Relaxed point defects in AlW4 (I4/m)

Each is one defect in a periodic cell, named by the atoms that it adds and removes. Nearby atoms may have rearranged, and its site needn't be the most stable one. Unless it was free, the lattice is the bulk crystal's, which may come from another functional.

Cu in place of one W atom (Al12CuW47), relaxed in r2SCAN:
60
Lattice="-7.0137 7.0137 0 7.0137 0 9.5446 14.0275 14.0275 19.0892" pbc="T T T"
W -0.724 2.146 1.597
W 1.362 2.752 3.173
W -1.362 4.265 3.178
Al 3.504 3.507 4.785
W 0.75 4.868 4.775
W -2.154 6.253 4.771
W 4.277 1.362 6.369
W 2.737 5.658 6.373
Al -0.002 7.008 6.358
W -0.724 9.16 7.948
Al 3.52 3.507 7.969
W 4.862 6.253 7.958
W 2.133 7.775 7.961
W 5.704 4.245 9.545
W 2.738 5.668 9.545
Al 7.012 7.013 9.545
W 4.236 8.378 9.545
Cu 1.506 9.872 9.545
W 7.764 4.872 11.143
W 4.862 6.253 11.131
W 2.133 7.775 11.128
W 6.246 9.161 11.134
Al 3.497 10.53 11.128
Al 7.003 7.021 12.731
W 4.243 8.383 12.712
W 8.372 9.754 12.723
W 5.644 11.274 12.728
W 2.742 12.652 12.728
W 9.159 7.773 14.31
W 6.25 9.161 14.317
W 7.763 11.882 14.314
W 4.86 13.267 14.319
W 11.257 8.383 15.922
W 8.376 9.765 15.916
W 5.651 11.279 15.911
W 9.756 12.652 15.906
Al 7.003 14.035 15.903
Al 10.511 10.53 17.506
W 7.764 11.885 17.491
W 11.874 13.263 17.498
W 9.164 14.776 17.502
W 6.246 16.175 17.5
W 12.657 11.273 19.089
W 9.754 12.662 19.089
Al 14 14 19.089
W 11.317 15.379 19.089
W 8.379 16.763 19.089
W 14.789 11.867 20.681
W 11.874 13.263 20.68
W 9.164 14.776 20.677
Al 10.534 17.534 20.665
Al 14.025 14.022 22.276
W 11.291 15.389 22.265
W 9.751 19.685 22.26
Al 10.518 17.535 23.849
W 16.172 14.786 23.869
W 13.264 16.175 23.861
W 12.658 18.287 25.45
W 15.386 16.768 25.456
W 14.789 18.881 27.042

Cu in place of one Al atom (Al11CuW48), relaxed in r2SCAN:
60
Lattice="-7.0137 7.0137 0 7.0137 0 9.5446 14.0275 14.0275 19.0892" pbc="T T T"
Cu 0 0 0
W -0.754 2.13 1.582
W 1.359 2.741 3.179
W -1.362 4.267 3.179
Al 3.507 3.507 4.772
W 0.765 4.865 4.771
W -2.149 6.249 4.771
W 4.273 1.359 6.365
W 2.741 5.655 6.365
Al 0 7.014 6.364
Al 3.507 3.507 7.958
W 4.865 6.255 7.956
W 2.13 7.768 7.963
W -0.754 9.143 7.963
W 5.658 4.264 9.545
W 2.751 5.656 9.545
Al 7.014 7.014 9.545
W 4.264 8.369 9.545
W 1.358 9.765 9.545
W 7.772 4.865 11.133
W 4.865 6.255 11.133
W 2.13 7.768 11.127
W 6.255 9.163 11.133
Al 3.507 10.521 11.131
Al 7.014 7.014 12.723
W 4.267 8.375 12.724
W 8.375 9.76 12.724
W 5.655 11.287 12.724
W 2.747 12.666 12.724
W 9.162 7.779 14.315
W 6.249 9.162 14.315
Al 10.521 10.521 14.317
W 7.779 11.879 14.319
W 4.865 13.263 14.319
W 11.281 8.375 15.91
W 8.373 9.755 15.91
W 5.652 11.281 15.91
W 9.76 12.666 15.91
Al 7.014 14.027 15.911
Al 10.521 10.521 17.503
W 7.772 11.879 17.501
W 11.898 13.273 17.507
W 9.163 14.786 17.501
W 6.255 16.176 17.501
W 12.67 11.276 19.089
W 9.763 12.672 19.089
W 11.276 15.385 19.089
W 8.369 16.777 19.089
W 14.782 11.898 20.671
W 11.898 13.273 20.671
W 9.163 14.786 20.678
Al 10.521 17.534 20.676
Al 14.027 14.027 22.27
W 11.287 15.387 22.269
W 9.755 19.682 22.269
W 16.176 14.792 23.863
W 13.263 16.176 23.863
W 15.389 16.774 25.454
W 12.668 18.3 25.454
W 14.782 18.912 27.052
